Relaxed structures: P-3m1 Pr2O3(0001) on P-3m1 Pr2O2Se(0001)

1 cell of Pr2O3(0001) on 1 of Pr2O2Se(0001), with [1-210] along [11-20]; the film is strained by +3.8% and +3.8% in the plane and −5.3% along its normal. The learned potential PET-MAD placed the film on the substrate, for up to three pairs of terminations. DFT then relaxed up to 6 Å on each side of the interface, with the rest of the substrate held and the rest of the film rigid, and the same atoms of each slab alone.

The interface (15 O, 12 Pr and 3 Se atoms), relaxed in r2SCAN+rVV10:
30
Lattice="4.0284 0 0 -2.0142 3.4887 0 0 0 50.4" pbc="T T F"
O -0.002 2.324 6.631
Pr 2.011 1.162 7.193
Se -0.001 0.003 9.287
Pr 0 2.326 11.379
O 2.014 1.163 11.993
O 0 2.326 13.77
Pr 2.014 1.163 14.384
Se 0 0 16.422
Pr 0 2.326 18.46
O 2.014 1.163 19.074
O 0 2.326 20.851
Pr 2.014 1.163 21.468
Se -2.014 3.488 23.507
Pr 0.001 2.325 25.546
O 2.015 1.162 26.153
O 0.001 2.325 27.939
Pr 2.015 1.162 28.526
O -2.013 3.487 29.938
Pr 0.001 2.324 31.349
O 2.016 1.161 31.927
O 0.002 2.324 33.71
Pr 2.016 1.161 34.288
O -2.012 3.485 35.681
Pr 0.002 2.324 37.075
O 2.016 1.161 37.653
O 0.002 2.326 39.453
Pr 2.017 1.158 40.071
O -0.003 0.004 41.488
Pr 0.009 2.317 42.968
O 2.02 1.158 43.525

The slab of P-3m1 Pr2O2Se(0001) alone (6 O, 6 Pr and 3 Se atoms), relaxed in r2SCAN+rVV10:
15
Lattice="4.0284 0 0 -2.0142 3.4887 0 0 0 33.6" pbc="T T F"
O -0.002 2.324 6.999
Pr 2.011 1.162 7.561
Se -0.001 0.003 9.654
Pr 0 2.326 11.746
O 2.014 1.163 12.36
O 0 2.326 14.137
Pr 2.014 1.163 14.751
Se 0 0 16.789
Pr 0 2.326 18.828
O 2.014 1.163 19.442
O 0 2.326 21.219
Pr 2.014 1.163 21.836
Se 0 0 23.875
Pr 0 2.326 25.92
O 2.014 1.163 26.499

The strained slab of P-3m1 Pr2O3(0001) alone (9 O and 6 Pr atoms), relaxed in r2SCAN+rVV10:
15
Lattice="4.0284 0 0 -2.0142 3.4887 0 0 0 28.8" pbc="T T F"
O 0.005 2.318 6.714
Pr 2.02 1.154 7.253
O 2.017 3.482 8.683
Pr 0.004 2.318 10.064
O 2.018 1.156 10.642
O 0.004 2.319 12.43
Pr 2.018 1.157 13.008
O -2.01 3.481 14.401
Pr 0.004 2.319 15.794
O 2.018 1.156 16.373
O 0.004 2.321 18.173
Pr 2.019 1.153 18.791
O 2.014 3.488 20.208
Pr 0.011 2.313 21.688
O 2.022 1.153 22.245
